Relaxed surfaces of SiO2 (P3221)

Miller indices refer to the conventional cell with roughly a = 4.9 Å, c = 5.4 Å. A slab's termination, or an adsorbate's site, needn't be the most stable one. Unless it was free, the lattice is the bulk crystal's, which may come from another functional.

A (01-11) slab (18 O and 9 Si atoms), relaxed in r2SCAN with the first 9 atoms held:
27
Lattice="4.9231 0 0 -2.4615 6.8947 0 0 0 23.0135" pbc="T T F"
O 1.374 6.488 8.961
Si -1.155 4.036 9.802
O 0.783 1.095 10.022
O 2.766 2.81 10.129
Si 2.31 6.692 10.257
O 0.305 3.679 10.386
O -1.678 5.395 10.493
Si 1.306 2.454 10.713
O 3.835 0.002 11.554
O 0.414 2.798 5.933
O 0.926 5.312 6.713
O 2.704 1.009 6.828
O 0.285 0.358 6.932
Si 1.221 1.669 6.891
Si 0.349 3.886 7.209
Si 1.273 6.759 7.358
O 1.281 2.823 8.066
O -0.951 4.187 8.159
O 1.51 2.304 12.356
O -1.182 3.668 12.448
Si 1.273 6.626 13.156
Si 2.811 2.604 13.306
Si -1.241 4.821 13.623
O -2.177 6.132 13.582
O 0.243 5.481 13.689
O 3.386 1.178 13.802
O 2.878 3.693 14.582

A (01-11) slab with H2O added as an adsorbate (2 H, 19 O and 9 Si atoms), relaxed in r2SCAN with the first 9 atoms held:
30
Lattice="4.9231 0 0 -2.4615 6.8947 0 0 0 23.0135" pbc="T T F"
O 0.414 2.798 5.932
O 0.926 5.312 6.712
O 2.704 1.009 6.827
O 0.285 0.358 6.931
Si 1.221 1.669 6.891
Si 0.349 3.886 7.208
Si 1.273 6.759 7.358
O 1.281 2.823 8.066
O -0.951 4.187 8.159
O 1.239 6.622 8.975
Si -1.135 4.036 9.79
O 0.751 1.123 10.03
O 2.818 2.822 10.231
Si 2.255 6.736 10.244
O -1.747 5.417 10.333
O 0.319 3.756 10.442
Si 1.304 2.489 10.703
O 3.866 0.001 11.597
O 1.328 2.202 12.295
Si 1.187 6.654 13.179
O 0.106 5.467 13.34
O 3.097 3.725 13.516
Si 2.172 2.414 13.652
O 3.114 1.113 13.881
O 2.58 6.284 13.918
Si -1.253 5.101 14.141
O 1.163 2.619 14.913
H 0.531 1.905 15.054
O -0.972 4.989 15.73
H -0.241 4.407 15.963

A (01-11) slab with H2O added as an adsorbate (2 H, 19 O and 9 Si atoms), relaxed in r2SCAN with the first 9 atoms held:
30
Lattice="4.9231 0 0 -2.4615 6.8947 0 0 0 23.0135" pbc="T T F"
O 0.414 2.798 5.932
O 0.926 5.312 6.712
O 2.704 1.009 6.827
O 0.285 0.358 6.931
Si 1.221 1.669 6.891
Si 0.349 3.886 7.208
Si 1.273 6.759 7.358
O 1.281 2.823 8.066
O -0.951 4.187 8.159
O 1.24 6.626 8.974
Si -1.136 4.04 9.79
O 0.743 1.129 10.048
O 2.814 2.829 10.234
Si 2.251 6.739 10.247
O -1.737 5.428 10.331
O 0.313 3.757 10.448
Si 1.302 2.495 10.715
O 1.383 6.877 11.591
O 1.331 2.225 12.309
Si 1.196 6.659 13.181
O 0.129 5.466 13.39
O 3.104 3.733 13.555
Si 2.179 2.421 13.665
O 3.143 1.13 13.872
O 2.6 6.299 13.899
Si -1.247 5.113 14.165
O 1.172 2.597 14.93
H 0.535 1.886 15.05
O -1.018 5.041 15.765
H -0.291 4.487 16.063

A (01-11) slab with H2O added as an adsorbate (2 H, 19 O and 9 Si atoms), relaxed in r2SCAN with the first 9 atoms held:
30
Lattice="4.9231 0 0 -2.4615 6.8947 0 0 0 23.0135" pbc="T T F"
O 0.414 2.798 5.932
O 0.926 5.312 6.712
O 2.704 1.009 6.827
O 0.285 0.358 6.931
Si 1.221 1.669 6.891
Si 0.349 3.886 7.208
Si 1.273 6.759 7.358
O 1.281 2.823 8.066
O -0.951 4.187 8.159
O 1.242 6.636 8.973
Si -1.139 4.045 9.791
O 0.741 1.143 10.075
O 2.807 2.838 10.241
Si 2.253 6.746 10.244
O -1.727 5.443 10.318
O 0.309 3.768 10.454
Si 1.297 2.511 10.736
O 1.375 6.866 11.583
O 1.326 2.26 12.342
O 3.242 3.811 13.207
Si 1.314 6.729 13.191
O 0.303 5.52 13.544
Si 2.327 2.516 13.583
O 3.28 1.231 13.82
O -2.169 6.35 13.819
Si -1.166 5.1 14.043
O 1.574 2.764 14.998
H 0.765 3.281 15.071
O -0.965 4.669 15.601
H 3.232 4.179 16.002

A (01-11) slab (18 O and 9 Si atoms), relaxed in r2SCAN with the first 9 atoms held:
27
Lattice="4.9231 0 0 -2.4615 6.8947 0 0 0 23.0135" pbc="T T F"
O 0.414 2.798 5.932
O 0.926 5.312 6.712
O 2.704 1.009 6.827
O 0.285 0.358 6.931
Si 1.221 1.669 6.891
Si 0.349 3.886 7.208
Si 1.273 6.759 7.358
O 1.281 2.823 8.066
O -0.951 4.187 8.159
O 1.248 6.717 8.98
Si -1.131 4.058 9.795
O 2.819 2.818 10.201
O -1.75 5.471 10.269
Si 2.188 6.746 10.305
O 0.659 1.175 10.41
O 0.364 3.811 10.373
Si 1.329 2.594 10.822
O 1.175 6.679 11.579
O 1.541 2.594 12.462
O -1.128 3.921 12.479
Si 1.275 6.727 13.196
Si 2.899 2.811 13.329
O -2.145 6.302 13.594
O 3.49 1.356 13.695
Si -1.189 5.012 13.715
O 0.272 5.671 13.926
O 2.98 3.841 14.646
